Relaxed point defects in Sr4Ir6O19 (I23)

Each is one defect in a periodic cell, named by the atoms that it adds and removes. Nearby atoms may have rearranged, and its site needn't be the most stable one. Unless it was free, the lattice is the bulk crystal's, which may come from another functional.

One O vacancy (Ir12O37Sr8, net moment 2.9 μB), relaxed in r2SCAN:
57
Lattice="0 0 -9.2734 0 9.2734 0 9.2734 0 0" pbc="T T T"
O 6.544 3.176 -9.193
O 2.729 6.098 -9.193
O 4.637 4.637 -7.951
Ir 4.637 0 -7.808
O 4.501 1.948 -7.725
O 4.772 7.325 -7.725
Sr 1.849 1.849 -7.424
Sr 7.424 7.424 -7.424
O 1.548 4.501 -7.325
O 7.725 4.772 -7.325
O 6.098 0.081 -6.544
O 3.176 9.193 -6.544
O 9.193 2.729 -6.098
Ir 0 4.637 -6.115
O 0.081 6.544 -6.098
O 0 0 -5.97
Sr 6.022 3.251 -6.022
Sr 3.251 6.022 -6.022
O 1.948 1.548 -4.772
O 7.325 7.725 -4.772
Ir 3.159 0 -4.637
Ir 6.115 0 -4.637
O 4.637 1.323 -4.637
Ir 0 1.465 -4.637
O 1.323 4.637 -4.637
O 4.637 4.637 -4.637
O 7.951 4.637 -4.637
Ir 0 7.808 -4.637
O 4.637 7.951 -4.637
O 7.325 1.548 -4.501
O 1.948 7.725 -4.501
O 0 0 -3.304
Sr 3.251 3.251 -3.251
Sr 6.022 6.022 -3.251
O 0.081 2.729 -3.176
Ir 0 4.637 -3.159
O 9.193 6.544 -3.176
O 3.176 0.081 -2.729
O 6.098 9.193 -2.729
O 7.725 4.501 -1.948
O 1.548 4.772 -1.948
Sr 7.424 1.849 -1.849
Sr 1.849 7.424 -1.849
Ir 4.637 0 -1.465
O 4.772 1.948 -1.548
O 4.501 7.325 -1.548
O 4.637 4.637 -1.323
O 2.729 3.176 -0.081
O 6.544 6.098 -0.081
O 3.304 0 0
O 5.97 0 0
Ir 4.637 3.159 0
O 0 3.304 0
Ir 1.465 4.637 0
Ir 7.808 4.637 0
O 0 5.97 0
Ir 4.637 6.115 0
